Relaxed point defects in Ba2WMgO6 (Fm-3m)

Each is one defect in a periodic cell, named by the atoms that it adds and removes. Nearby atoms may have rearranged, and its site needn't be the most stable one. Unless it was free, the lattice is the bulk crystal's, which may come from another functional.

One O vacancy (Ba12Mg6O35W6, charge +1, atomic moments summing to 0.5 μB), loosely relaxed in r2SCAN:
59
Lattice="8.1128 4.0564 -4.0564 4.0564 -8.1128 -4.0564 -4.0564 -4.0564 -8.1128" pbc="T T T"
Ba 6.055 -6.056 -14.167
O 2.123 -8.115 -12.173
W 4.051 -8.123 -12.177
O 5.993 -8.135 -12.193
O 4.063 -6.188 -12.176
O 8.11 -5.988 -12.174
Mg 4.056 -4.064 -12.165
O 6.174 -4.057 -12.176
W 8.104 -4.05 -12.169
O 4.118 -1.897 -12.171
O 4.119 -0.001 -10.275
O 4.064 -8.125 -10.245
Ba 2.042 -6.092 -10.153
Ba 6.08 -6.098 -10.151
O -0.024 -4.056 -10.211
O 8.107 -4.053 -10.238
Ba 2.022 -10.125 -10.135
Ba 2.007 -2.058 -10.114
Ba 6.08 -2.036 -10.137
O 0.002 -8.108 -10.047
O 4.065 -4.052 -10.05
O 1.934 -8.105 -8.102
Mg 4.067 -8.111 -8.127
O -0.022 -6.158 -8.113
O 8.11 -6.176 -8.108
O 4.063 -5.992 -8.112
Mg 0.135 -4.057 -8.116
O 2.14 -4.058 -8.115
W 4.077 -4.057 -8.115
O 5.998 -4.057 -8.115
Mg 8.063 -4.058 -8.114
O 10.171 -4.056 -8.117
W 12.036 -4.055 -8.116
O 4.065 -2.123 -8.119
O -0.024 -1.962 -8.117
O 8.107 -1.934 -8.12
Mg 4.056 -0.008 -8.108
O 6.174 0.003 -8.115
W 8.104 -0.004 -8.123
O 4.063 -4.06 -6.18
O 8.111 0.002 -6.185
Ba 2.01 -6.055 -6.118
Ba 6.082 -6.079 -6.094
Ba 2.041 -2.019 -6.08
Ba 6.082 -2.021 -6.074
Ba 6.056 1.995 -6.116
O 4.117 -8.112 -5.958
O -0.022 -4.059 -6.015
O 8.11 -4.064 -5.996
O 4.063 0.003 -5.984
O 4.118 -6.215 -4.059
O 1.935 -4.071 -4.067
Mg 4.067 -4.044 -4.062
O 0.002 -2.125 -4.064
O 2.123 0.001 -4.057
O 4.065 -1.928 -4.047
W 4.051 0.005 -4.05
O 5.993 0.021 -4.038
Ba 2.022 -2.037 -2.047

One W vacancy (Ba12Mg6O36W5, charge -6), loosely relaxed in r2SCAN:
59
Lattice="8.1128 4.0564 -4.0564 4.0564 -8.1128 -4.0564 -4.0564 -4.0564 -8.1128" pbc="T T T"
Ba 6.29 -6.255 -14.398
W 4.056 -8.126 -12.183
Mg 4.098 -4.153 -12.213
O 6.192 -4.116 -12.186
O 4.052 -2.246 -12.182
O 5.981 -8.066 -12.086
O 2.132 -8.027 -12.123
O 4.076 -6.169 -12.149
O 8.14 -5.972 -12.092
Ba 2.255 -1.803 -10.367
Ba 5.908 -1.81 -10.361
Ba 1.823 -10.337 -10.315
O 0.075 -4.078 -10.268
O 4.038 -8.092 -10.226
Ba 6.094 -6.067 -10.156
O 8.03 -4.035 -10.239
Ba 2.02 -6.098 -10.124
O -0.027 -8.033 -10.029
O 4.069 -4.101 -10.041
O 4.052 0.01 -9.925
Mg 4.016 -8.156 -8.21
O 1.922 -8.129 -8.174
O 4.044 -5.984 -8.159
W 0.001 -8.106 -8.106
O 0.084 -6.182 -8.091
O 8.04 -6.21 -8.135
Mg 0.117 -4.074 -8.097
W 4.057 -4.057 -8.114
O 5.976 -4.073 -8.099
O 9.905 -4.066 -8.104
O -1.791 -4.049 -8.124
O 2.138 -4.04 -8.13
Mg 7.997 -4.039 -8.131
O 4.07 -2.13 -8.07
O 0.074 -1.904 -8.093
O 8.028 -1.932 -8.137
O 6.192 0.017 -8.054
Mg 4.098 0.043 -8.019
O 4.062 -8.125 -6.303
O 4.044 -4.011 -6.187
O 8.141 -0.08 -6.199
Ba 2.019 -2.047 -6.073
Ba 6.094 -2.016 -6.104
O 0.083 -4.078 -5.989
O 8.039 -4.035 -5.961
O 4.076 -0.022 -6.003
Ba 2.207 -6.304 -5.865
Ba 5.856 -6.308 -5.86
Ba 6.289 2.226 -5.915
W 0.001 -4.065 -4.065
O -0.027 -2.142 -4.136
O 4.038 -1.946 -4.079
O 5.981 -0.086 -4.106
O 2.133 -0.047 -4.142
O 4.062 -5.868 -4.046
O 1.922 -3.997 -4.043
Mg 4.015 -3.961 -4.014
W 4.057 0.012 -4.045
Ba 1.824 -1.859 -1.834

One W vacancy (Ba12Mg6O36W5, charge -5, atomic moments summing to 0.8 μB), loosely relaxed in r2SCAN:
59
Lattice="8.1128 4.0564 -4.0564 4.0564 -8.1128 -4.0564 -4.0564 -4.0564 -8.1128" pbc="T T T"
Ba 6.283 -6.25 -14.387
W 4.057 -8.126 -12.184
Mg 4.097 -4.151 -12.198
O 6.192 -4.109 -12.18
O 4.051 -2.224 -12.173
O 5.983 -8.08 -12.094
O 2.131 -8.035 -12.137
O 4.073 -6.173 -12.149
O 8.133 -5.984 -12.118
Ba 1.832 -10.327 -10.306
O 0.06 -4.074 -10.261
Ba 2.218 -1.835 -10.335
Ba 5.936 -1.845 -10.328
O 4.041 -8.093 -10.23
Ba 6.101 -6.067 -10.159
O 8.051 -4.048 -10.244
Ba 2.012 -6.101 -10.124
O -0.021 -8.059 -10.042
O 4.065 -4.098 -10.042
O 4.052 0.001 -9.947
O 1.921 -8.123 -8.167
Mg 4.017 -8.141 -8.208
O 4.048 -5.984 -8.155
W 0 -8.113 -8.115
O 0.062 -6.186 -8.106
O 8.054 -6.203 -8.131
O -1.813 -4.051 -8.119
Mg 0.115 -4.072 -8.098
W 4.057 -4.057 -8.114
O 5.977 -4.07 -8.101
O 9.927 -4.061 -8.11
O 2.136 -4.043 -8.128
Mg 7.999 -4.042 -8.13
O 4.065 -2.129 -8.073
O 0.06 -1.91 -8.097
O 8.052 -1.928 -8.123
O 6.193 0.009 -8.061
Mg 4.097 0.027 -8.02
O 4.061 -8.114 -6.28
O 4.049 -4.015 -6.187
O 8.134 -0.056 -6.187
Ba 2.012 -2.047 -6.069
Ba 6.101 -2.012 -6.104
O 0.062 -4.065 -5.985
O 8.054 -4.04 -5.967
O 4.072 -0.021 -5.998
Ba 2.176 -6.268 -5.902
Ba 5.897 -6.276 -5.894
Ba 6.282 2.212 -5.922
O 4.062 -5.89 -4.056
W 0.001 -4.056 -4.057
O -0.019 -2.129 -4.109
O 4.041 -1.941 -4.079
O 5.983 -0.078 -4.09
O 2.131 -0.033 -4.134
O 1.922 -4.005 -4.049
Mg 4.017 -3.962 -4.03
W 4.057 0.013 -4.044
Ba 1.83 -1.865 -1.841

One interstitial O atom (Ba12Mg6O37W6, charge -2), loosely relaxed in r2SCAN:
61
Lattice="8.1128 4.0564 -4.0564 4.0564 -8.1128 -4.0564 -4.0564 -4.0564 -8.1128" pbc="T T T"
Ba 6.07 -6.132 -14.227
W 4.043 -8.163 -12.192
O 5.965 -8.14 -12.245
O 4.057 -6.213 -12.178
O 8.106 -6.053 -12.186
O 6.178 -4.103 -12.222
W 8.116 -4.111 -12.175
O 4.06 -1.97 -12.166
O 2.117 -8.153 -12.123
Mg 4.077 -4.084 -12.15
O 4.078 -8.174 -10.253
Ba 6.078 -6.221 -10.287
Ba 6.105 -1.978 -10.283
O -0.001 -4.101 -10.212
O 8.056 -4.106 -10.24
O 4.068 -0.018 -10.233
Ba 2.042 -10.176 -10.127
O 0.012 -8.158 -10.052
Ba 2.074 -6.061 -10.079
O 4.171 -4.088 -10.053
Ba 2.065 -2.115 -10.092
O 1.917 -8.218 -8.095
Mg 4.064 -8.105 -8.117
O 0.017 -6.23 -8.125
O 8.235 -6.241 -8.106
O 3.759 -6.079 -8.109
O 5.919 -5.178 -8.126
O -2.121 -4.085 -8.11
Mg 0.087 -4.088 -8.113
O 2.147 -4.087 -8.109
W 4.307 -4.09 -8.112
Mg 7.746 -4.101 -8.116
O 10.253 -4.089 -8.109
O 5.943 -3.01 -8.113
O 3.78 -2.119 -8.115
O -0.004 -1.977 -8.118
O 8.25 -1.892 -8.103
Mg 4.072 -0.102 -8.126
O 6.204 0.005 -8.113
W 8.126 -0.017 -8.109
O 4.169 -4.095 -6.171
O 8.133 0.005 -6.165
Ba 2.061 -6.059 -6.133
Ba 2.084 -2.112 -6.13
Ba 6.08 2.007 -6.068
O 4.06 -8.16 -5.985
O 0.015 -4.053 -5.996
O 8.032 -4.09 -6.004
O 4.082 -0.023 -5.984
Ba 6.073 -6.199 -5.948
Ba 6.081 -1.967 -5.944
Mg 4.077 -4.061 -4.053
O 1.976 -4.013 -4.057
W 8.08 4.024 -4.052
O 4.048 -6.201 -4.044
O 0.019 -2.118 -4.048
O 4.079 -1.96 -4.038
O 2.146 -0.036 -4.045
W 4.056 -0.001 -4.035
O 6.027 -0.038 -4.003
Ba 2.038 -2.055 -2.049

One interstitial O atom (Ba12Mg6O37W6, charge -1, atomic moments summing to 0.9 μB), loosely relaxed in r2SCAN:
61
Lattice="8.1128 4.0564 -4.0564 4.0564 -8.1128 -4.0564 -4.0564 -4.0564 -8.1128" pbc="T T T"
Ba 6.081 -6.117 -14.217
W 4.047 -8.163 -12.186
O 5.971 -8.141 -12.228
O 4.058 -6.214 -12.176
O 8.113 -6.046 -12.186
Mg 4.072 -4.08 -12.154
O 6.181 -4.095 -12.213
W 8.122 -4.102 -12.177
O 4.052 -1.969 -12.169
O 2.118 -8.154 -12.134
Ba 6.089 -6.207 -10.297
Ba 6.106 -1.988 -10.287
O 4.076 -8.168 -10.25
O -0.002 -4.092 -10.211
O 8.074 -4.099 -10.24
O 4.055 -0.025 -10.238
Ba 2.04 -10.179 -10.128
O 0.012 -8.152 -10.052
Ba 2.059 -6.082 -10.106
Ba 2.059 -2.098 -10.108
O 4.149 -4.083 -10.047
O 1.922 -8.203 -8.102
Mg 4.06 -8.119 -8.119
O 0.019 -6.22 -8.124
O 8.218 -6.225 -8.106
O 3.808 -6.075 -8.116
O 5.901 -5.066 -8.124
O -2.135 -4.089 -8.108
Mg 0.067 -4.09 -8.111
O 2.16 -4.086 -8.111
W 4.189 -4.089 -8.111
Mg 7.997 -4.085 -8.114
O 10.224 -4.09 -8.111
O 5.932 -3.138 -8.104
O 3.831 -2.112 -8.108
O 0 -1.979 -8.115
O 8.234 -1.923 -8.108
Mg 4.069 -0.085 -8.126
O 6.199 -0.034 -8.119
W 8.126 -0.032 -8.114
O 4.143 -4.095 -6.175
O 8.125 -0.01 -6.171
Ba 2.054 -6.079 -6.116
Ba 2.068 -2.09 -6.105
Ba 6.088 1.997 -6.08
O 4.05 -8.155 -5.984
O 0.017 -4.069 -6
O 8.056 -4.092 -6.003
O 4.077 -0.019 -5.981
Ba 6.079 -6.195 -5.934
Ba 6.082 -1.971 -5.929
Mg 4.067 -4.065 -4.052
O 1.965 -4.03 -4.058
O 0.008 -2.136 -4.052
W 8.076 4.023 -4.055
O 4.042 -6.206 -4.046
O 4.065 -1.953 -4.04
O 2.135 -0.005 -4.046
W 4.052 0.006 -4.033
O 6.016 -0.034 -4.007
Ba 2.035 -2.055 -2.052

One interstitial Ba atom (Ba13Mg6O36W6, charge +2), loosely relaxed in r2SCAN:
61
Lattice="8.1128 4.0564 -4.0564 4.0564 -8.1128 -4.0564 -4.0564 -4.0564 -8.1128" pbc="T T T"
Ba 6.101 -6.041 -14.492
O 5.944 -8.296 -12.357
O 3.913 -6.219 -12.36
O 8.3 -5.946 -12.359
O 6.238 -3.894 -12.331
W 3.966 -8.207 -12.234
Mg 4.014 -3.999 -12.244
O 2.081 -8.181 -12.115
O 4.01 -1.98 -12.117
W 4.038 -0.083 -12.124
Ba 6.111 -6.108 -11.445
O 4.183 -7.982 -10.283
O 8.017 -4.174 -10.275
O 4.06 -0.036 -10.219
Ba 2.032 -10.174 -10.12
O 0.092 -8.004 -10.062
Ba 2.176 -6.077 -10.108
O 0.082 -4.151 -10.143
Ba 2.037 -2.057 -10.12
Ba 6.103 -2.098 -10.109
O 4.162 -4.153 -9.911
Ba 6.091 -6.032 -8.792
W 0.118 -7.994 -8.174
Mg 4.138 -0.056 -8.166
O 1.995 -8.055 -8.074
O -2.137 -4.12 -8.069
O 10.215 -4.054 -8.087
O 2.076 -3.961 -8.061
O 3.996 -2.057 -8.067
O -0.077 -1.985 -8.052
O 8.131 -1.925 -8.103
O 6.165 -0.028 -8.097
Mg 4.011 -8.178 -7.985
O 0.101 -6.13 -8.039
Mg 0.004 -4.075 -8.049
Mg 8.172 -3.981 -8.043
W 3.945 -3.927 -7.96
O 8.29 -6.234 -7.889
O 5.938 -3.856 -7.869
O 3.903 -5.935 -7.834
O 8.09 0.032 -6.189
O 3.968 -3.961 -6.073
Ba 6.083 -1.986 -6.073
Ba 6.015 2.022 -6.057
Ba 2.015 -6.059 -6.018
O 8.026 -4.144 -6
O -0.012 -4.05 -5.966
Ba 1.989 -1.929 -6.006
O 4.034 -8.165 -5.927
O 3.952 0.111 -5.885
Ba 6.007 -6.167 -5.743
W -0.028 -4.021 -4.056
O -0.052 -2.102 -4.061
O 4.049 -6.203 -4.017
O 1.924 -4.013 -4.031
Mg 4.053 -4.016 -4.023
O 4.137 -1.968 -4.038
O 6.047 -0.058 -4.024
W 4.166 -0.102 -3.925
O 2.162 -0.138 -3.818
Ba 2.016 -2.039 -2.006

One interstitial Mg atom (Ba12Mg7O36W6, charge +2), loosely relaxed in r2SCAN:
61
Lattice="8.1128 4.0564 -4.0564 4.0564 -8.1128 -4.0564 -4.0564 -4.0564 -8.1128" pbc="T T T"
Ba 6.088 -6.062 -14.269
W 4.055 -8.113 -12.17
O 5.996 -8.128 -12.207
O 4.047 -6.166 -12.219
O 8.141 -5.97 -12.239
Mg 4.044 -4.023 -12.21
O 6.194 -4.016 -12.239
O 4.022 -1.963 -12.153
O 2.115 -8.095 -12.131
W 4.006 -0.066 -12.116
Ba 6.124 -6.04 -10.638
O 4.09 -8.071 -10.252
O 8.109 -4.057 -10.284
O -0.006 -4.043 -10.247
O 4.026 -0.054 -10.208
Ba 2.025 -10.161 -10.07
O 0.031 -8.057 -10.073
Ba 2.079 -6.086 -10.141
Ba 1.975 -2.025 -10.141
Ba 6.114 -2.048 -10.145
O 4.063 -4.068 -10.036
W 0.05 -8.045 -8.164
O 1.963 -8.085 -8.13
Mg 4.042 -8.136 -8.097
O 0.034 -6.147 -8.127
Mg 6.088 -6.081 -8.113
O 8.026 -6.147 -8.133
O 4.148 -6.02 -8.093
Mg 0.012 -4.088 -8.071
O 2.139 -4.09 -8.109
O 6.023 -4.143 -8.121
O 10.207 -4.081 -8.095
W 4.015 -4.014 -8.108
Mg 8.13 -4.03 -8.133
O 4.093 -2.14 -8.11
O 0.01 -1.945 -8.063
O 8.117 -1.941 -8.109
Mg 4.092 -0.019 -8.137
O 6.179 -0.009 -8.124
O -2.138 -4.094 -8.041
O 4.068 -4.059 -6.182
O 8.093 0.007 -6.185
Ba 2.051 -6.089 -6.058
Ba 1.999 -2.007 -6.057
Ba 6.114 -2.05 -6.112
Ba 6.063 2.036 -6.111
O 0.019 -4.06 -5.984
O 8.08 -4.096 -5.974
O 4.044 0.003 -5.989
O 4.062 -8.109 -5.939
Ba 6.045 -6.126 -5.585
W 0.001 -4.055 -4.056
O -0.003 -2.112 -4.06
O 4.02 -1.914 -4.06
W 4.099 -0.04 -4.061
O 5.975 0.035 -4.061
O 4.029 -6.197 -3.986
O 1.935 -4.044 -4.045
Mg 4.021 -4.035 -4.03
O 2.091 0.092 -4.049
Ba 2 -2.007 -2.024

One interstitial W atom (Ba12Mg6O36W7, charge +6), loosely relaxed in r2SCAN:
61
Lattice="8.1128 4.0564 -4.0564 4.0564 -8.1128 -4.0564 -4.0564 -4.0564 -8.1128" pbc="T T T"
Ba 5.994 -6.147 -14.241
W 7.933 -4.221 -12.291
Mg 4.032 -4.132 -12.273
O 3.984 -1.944 -12.268
O 8.015 -6.068 -12.235
O 6.067 -4.096 -12.202
W 4.105 -8.065 -12.1
O 6.015 -8.144 -12.145
O 4.123 -6.156 -12.149
W 4.049 -0.151 -12.083
O 2.204 -8.005 -12.026
O 7.923 -4.167 -10.285
O 4.074 0.014 -10.262
O 0.117 -4.031 -10.216
Ba 6.025 -2.092 -10.216
Ba 2.118 -10.066 -10.121
O -0.155 -8.154 -10.093
O 4.114 -8.039 -10.148
Ba 6.096 -6.143 -10.117
Ba 2.028 -6.042 -10.072
Ba 1.949 -1.997 -10.107
O 4.002 -4.084 -10.022
O 1.801 -8.164 -8.157
O -0.197 -6.22 -8.221
O -2.204 -4.094 -8.223
W 4.068 -3.933 -8.226
O 8.003 -1.934 -8.167
W 7.874 -0.025 -8.161
Mg 4.071 -8.087 -8.1
O 8.211 -6.143 -8.113
O 5.926 -4.138 -8.115
Mg 8.064 -4.072 -8.085
Mg -0.03 -4.001 -8.134
O 10.281 -3.923 -8.137
Mg 3.975 0.006 -8.055
O 6.085 0.042 -8.09
O 2.185 -4.023 -7.95
O 4.102 -2.113 -8.042
O 0.005 -1.906 -8.047
O 3.907 -5.841 -7.523
Ba 1.263 -6.332 -6.38
O 8.243 -0.04 -6.305
Ba 6.493 -6.125 -6.114
Ba 5.984 2.06 -6.104
O -0.084 -4.058 -6.001
Ba 2.001 -1.976 -6.041
Ba 6.161 -2.001 -6.013
O 4.063 0.02 -5.974
O 3.906 -7.535 -5.875
O 4.432 -4.007 -5.927
O 8.12 -4.031 -5.95
W 3.607 -5.556 -5.538
O 2.328 -4.611 -4.607
O 0.094 -2.193 -4.055
W 4.104 0.027 -4.069
O 6.029 -0.01 -4.095
O 4.431 -5.964 -4.007
O 4.026 -1.885 -4.015
O 2.149 0.083 -3.973
Mg 4.347 -3.74 -3.792
Ba 2.036 -1.998 -2.08

One interstitial W atom (Ba12Mg6O36W7, charge +5, atomic moments summing to 1 μB), loosely relaxed in r2SCAN:
61
Lattice="8.1128 4.0564 -4.0564 4.0564 -8.1128 -4.0564 -4.0564 -4.0564 -8.1128" pbc="T T T"
Ba 6.02 -6.118 -14.265
W 7.958 -4.185 -12.274
Mg 4.034 -4.118 -12.252
O 3.999 -1.946 -12.276
O 4.1 -6.158 -12.155
O 8.019 -6.054 -12.248
O 6.074 -4.091 -12.204
W 4.1 -8.059 -12.097
O 6.004 -8.136 -12.136
O 2.178 -8.039 -12.071
W 4.059 -0.13 -12.065
O 7.926 -4.191 -10.28
O 4.088 -8.043 -10.155
O 0.109 -4.029 -10.219
Ba 6.009 -2.104 -10.224
O 4.071 -0.041 -10.234
Ba 2.085 -10.05 -10.128
O -0.126 -8.148 -10.091
Ba 6.078 -6.128 -10.116
Ba 2.024 -6.042 -10.054
Ba 1.974 -2.009 -10.109
O 4.012 -4.098 -10.028
O -0.181 -6.223 -8.242
O -2.173 -4.135 -8.192
O 5.947 -4.114 -8.156
W 4.071 -3.921 -8.209
O 1.812 -8.142 -8.131
Mg 4.054 -8.059 -8.074
O 8.199 -6.146 -8.111
Mg 8.057 -4.078 -8.08
Mg -0.028 -4.016 -8.135
O 10.275 -3.971 -8.12
O 4.095 -2.09 -8.096
O 7.977 -1.899 -8.128
Mg 3.964 0.021 -8.063
W 7.834 0.012 -8.124
O 6.054 0.078 -8.054
O 2.178 -4.025 -7.994
O 0.011 -1.91 -8.045
O 3.945 -5.878 -7.591
Ba 1.228 -6.265 -6.278
O 8.241 -0.016 -6.286
Ba 6.517 -6.115 -6.098
O 4.357 -3.918 -6.083
Ba 5.988 2.102 -6.08
O -0.098 -4.026 -5.963
O 8.132 -4.032 -5.954
Ba 2.009 -2.014 -6.038
Ba 6.148 -2.012 -6.007
O 4.052 0.018 -5.979
O 3.939 -7.608 -5.908
W 3.733 -5.608 -5.598
O 2.474 -4.616 -4.613
W 4.1 0.019 -4.077
O 6.023 -0.004 -4.1
O 0.08 -2.169 -4.036
O 4.032 -1.886 -4.01
O 2.152 0.078 -3.982
O 4.353 -6.133 -3.93
Mg 4.295 -3.763 -3.823
Ba 2.028 -1.988 -2.064

O in place of one Ba atom (Ba11Mg6O37W6, charge -2), loosely relaxed in r2SCAN:
60
Lattice="8.1128 4.0564 -4.0564 4.0564 -8.1128 -4.0564 -4.0564 -4.0564 -8.1128" pbc="T T T"
O 8.436 -7.014 -14.616
Ba 6.019 -6.051 -14.175
O 2.138 -8.061 -12.199
O 6.002 -8.097 -12.154
O 4.072 -6.162 -12.164
Mg 4.071 -4.026 -12.171
O 4.038 -1.916 -12.205
W 4.032 -8.144 -12.122
O 8.081 -5.99 -12.063
O 6.192 -4.043 -12.135
O 4.097 -8.068 -10.225
O 0.01 -4.039 -10.229
O 8.155 -4.037 -10.208
Ba 2.03 -2.017 -10.15
Ba 6.154 -2.046 -10.169
Ba 2.035 -6.125 -10.133
Ba 6.083 -6.055 -10.148
O 4.054 -4.04 -10.053
O -0.023 -8.115 -10.038
O 4.139 -0.266 -10.046
O -2.101 -4.139 -8.19
W 0.053 -8.166 -8.149
O 1.946 -8.084 -8.082
Mg 4.031 -8.14 -8.142
O 0.009 -6.182 -8.127
O 8.15 -6.174 -8.126
O 4.055 -5.973 -8.101
O 6.001 -4.054 -8.118
Mg -0.031 -4.037 -8.083
O 2.12 -4.041 -8.113
W 4.058 -4.031 -8.109
Mg 8.143 -4.031 -8.108
O 4.063 -2.105 -8.13
O 0.041 -1.925 -8.137
O 8.116 -1.933 -8.096
O 10.306 -4.008 -8.004
Mg 4.083 0.022 -8.021
O 6.196 -0.021 -8.022
O 4.066 -3.958 -6.204
O 8.14 0.006 -6.164
Ba 1.991 -6.072 -6.103
Ba 6.126 -6.058 -6.091
Ba 1.99 -2.031 -6.075
Ba 6.127 -2.027 -6.074
Ba 6.119 2.045 -6.095
O 4.052 -8.167 -6.023
O 0.026 -4.083 -5.985
O 8.129 -4.046 -5.99
O 4.06 -0.02 -5.975
O 4.056 -6.112 -4.535
W 4.127 -8.03 -4.121
Mg 4.082 -4.122 -4.051
W -0.034 -4.013 -4.088
O 2.132 0.014 -4.053
O 1.942 -4.067 -4.048
O 0.053 -2.12 -4.033
O 4.059 -1.936 -4.03
W 4.066 -0.009 -4.043
O 5.998 -0.013 -4.049
Ba 2.03 -2.064 -2.014

O in place of one Ba atom (Ba11Mg6O37W6, charge -4), loosely relaxed in r2SCAN:
60
Lattice="8.1128 4.0564 -4.0564 4.0564 -8.1128 -4.0564 -4.0564 -4.0564 -8.1128" pbc="T T T"
Ba 5.991 -6.041 -14.145
O 4.048 -1.956 -12.251
O 2.136 -8.074 -12.174
O 6.001 -8.082 -12.172
Mg 4.07 -3.995 -12.154
W 4.03 -8.152 -12.118
O 4.053 -6.165 -12.135
O 8.074 -5.961 -12.058
O 6.18 -4.053 -12.114
W 0.096 -11.946 -11.942
O 0.277 -10.635 -10.65
O 4.112 -8.081 -10.219
Ba 6.098 -6.068 -10.153
O -0.001 -4.082 -10.247
O 8.156 -4.046 -10.196
Ba 2.025 -2.04 -10.18
Ba 6.132 -2.044 -10.185
O 4.06 -0.655 -10.16
Ba 2.031 -6.123 -10.123
O -0.05 -8.007 -10.007
O 4.056 -4.049 -10.037
Mg 4.128 0.076 -8.275
W 0.041 -8.148 -8.141
O 1.936 -8.073 -8.106
Mg 4.037 -8.138 -8.08
O -0.002 -6.159 -8.086
O 8.164 -6.186 -8.137
O 4.06 -5.993 -8.111
O -2.079 -4.079 -8.142
O 2.118 -4.054 -8.114
O 6.009 -4.078 -8.112
Mg -0.032 -4.045 -8.067
W 4.061 -4.04 -8.087
Mg 8.156 -4.028 -8.102
O 0.06 -1.93 -8.125
O 8.09 -1.938 -8.091
O 6.2 -0.01 -8.066
O 10.283 -3.946 -8
O 4.082 -2.14 -8.037
O 4.07 -3.991 -6.187
O 8.113 -0.005 -6.169
Ba 2.005 -6.126 -6.095
Ba 6.115 -6.139 -6.1
Ba 2.023 -2.042 -6.08
Ba 6.114 -2.022 -6.082
O 4.072 -8.214 -6.033
O 0.066 -4.086 -5.98
O 8.1 -4.041 -5.979
O 4.075 -0.015 -5.998
Ba 6.204 2.114 -6.037
O 4.061 -6.124 -4.731
W -0.025 -4.016 -4.087
O 0.072 -2.128 -4.059
O 4.066 -1.947 -4.068
O 2.141 0.007 -4.097
W 4.074 -0.03 -4.081
Mg 4.093 -4.241 -3.982
O 1.946 -4.091 -4.021
O 6.004 -0.038 -4.05
Ba 1.948 -1.989 -1.946

O in place of one Ba atom (Ba11Mg6O37W6, charge -1, atomic moments summing to 0.9 μB), loosely relaxed in r2SCAN:
60
Lattice="8.1128 4.0564 -4.0564 4.0564 -8.1128 -4.0564 -4.0564 -4.0564 -8.1128" pbc="T T T"
O 8.611 -7.051 -14.631
Ba 6.032 -6.046 -14.17
O 2.14 -8.068 -12.206
O 6.005 -8.102 -12.159
O 4.071 -6.166 -12.168
Mg 4.071 -4.061 -12.178
O 4.055 -1.911 -12.208
W 4.035 -8.143 -12.128
O 8.078 -5.989 -12.076
O 6.191 -4.038 -12.135
O 4.102 -8.071 -10.234
O 0.016 -4.041 -10.222
O 8.151 -4.037 -10.204
Ba 2.035 -6.129 -10.138
Ba 6.081 -6.057 -10.149
O 4.052 -4.023 -10.05
Ba 6.161 -2.058 -10.149
Ba 2.008 -2.03 -10.131
O -0.023 -8.107 -10.037
O 4.086 -0.159 -10.015
Mg 4.023 -8.149 -8.184
O -2.102 -4.145 -8.238
W 0.051 -8.161 -8.145
O 1.943 -8.078 -8.073
O 0.003 -6.179 -8.117
O 8.143 -6.167 -8.109
O 4.055 -5.974 -8.109
Mg -0.026 -4.034 -8.088
O 2.121 -4.043 -8.11
W 4.055 -4.041 -8.116
O 5.996 -4.05 -8.117
Mg 8.142 -4.031 -8.103
O 4.06 -2.1 -8.115
O 0.038 -1.927 -8.15
O 8.127 -1.932 -8.101
O 10.341 -4.024 -8.004
Mg 4.058 0.019 -7.97
O 6.186 -0.031 -8.028
O 4.067 -4.01 -6.189
O 8.137 0.004 -6.161
Ba 1.958 -6.05 -6.117
Ba 6.145 -6.033 -6.1
Ba 1.983 -2.033 -6.078
Ba 6.127 -2.027 -6.075
Ba 6.078 2.015 -6.128
O 4.046 -8.125 -6.049
O 0.01 -4.078 -5.984
O 8.136 -4.045 -5.996
O 4.054 -0.003 -5.962
O 4.009 -6.11 -4.39
O 1.938 -4.057 -4.053
W -0.038 -4.013 -4.087
Mg 4.081 -4.072 -4.049
O 0.04 -2.118 -4.013
O 4.066 -1.931 -4.032
O 2.128 0.012 -4.037
W 4.061 -0.001 -4.033
O 5.997 0.004 -4.047
Ba 2.062 -2.096 -2.048
W 0.08 -0.001 -0.156

O in place of one Ba atom (Ba11Mg6O37W6, charge -3, atomic moments summing to 0.9 μB), loosely relaxed in r2SCAN:
60
Lattice="8.1128 4.0564 -4.0564 4.0564 -8.1128 -4.0564 -4.0564 -4.0564 -8.1128" pbc="T T T"
Ba 5.995 -6.052 -14.159
O 2.136 -8.061 -12.184
O 6.001 -8.094 -12.168
Mg 4.07 -4.008 -12.158
O 4.047 -1.932 -12.225
W 4.029 -8.15 -12.115
O 4.063 -6.165 -12.143
O 8.077 -5.981 -12.094
O 6.184 -4.048 -12.129
W 0.084 -12.047 -12.042
O 0.353 -10.7 -10.707
O 4.106 -8.077 -10.22
Ba 6.095 -6.068 -10.153
O 0.006 -4.07 -10.242
O 8.148 -4.06 -10.208
Ba 2.025 -2.029 -10.16
Ba 6.141 -2.045 -10.166
O 4.071 -0.527 -10.152
Ba 2.033 -6.121 -10.121
O -0.04 -8.042 -10.027
O 4.054 -4.047 -10.038
O -2.085 -4.116 -8.175
Mg 4.11 0.035 -8.181
W 0.045 -8.158 -8.15
O 1.94 -8.081 -8.095
Mg 4.037 -8.137 -8.085
O 0.003 -6.171 -8.098
O 8.157 -6.18 -8.125
O 4.056 -5.992 -8.104
O 2.12 -4.053 -8.109
O 6.005 -4.076 -8.111
Mg -0.029 -4.046 -8.074
W 4.063 -4.042 -8.09
Mg 8.149 -4.035 -8.105
O 0.048 -1.93 -8.13
O 8.103 -1.937 -8.094
O 6.198 -0.017 -8.052
O 10.283 -3.969 -8.017
O 4.073 -2.136 -8.049
O 4.065 -4.001 -6.184
O 8.12 -0.003 -6.165
Ba 2.002 -6.119 -6.088
Ba 6.116 -6.11 -6.087
Ba 2.009 -2.031 -6.075
Ba 6.12 -2.026 -6.083
Ba 6.164 2.089 -6.065
O 4.059 -8.181 -5.993
O 0.052 -4.084 -5.981
O 8.11 -4.045 -5.982
O 4.072 -0.006 -5.992
O 4.064 -6.105 -4.588
W -0.027 -4.014 -4.087
O 4.065 -1.94 -4.06
O 2.137 0.012 -4.072
W 4.07 -0.017 -4.069
O 6.003 -0.023 -4.052
O 1.944 -4.078 -4.035
Mg 4.083 -4.135 -4.019
O 0.059 -2.124 -4.042
Ba 1.98 -2.022 -1.983
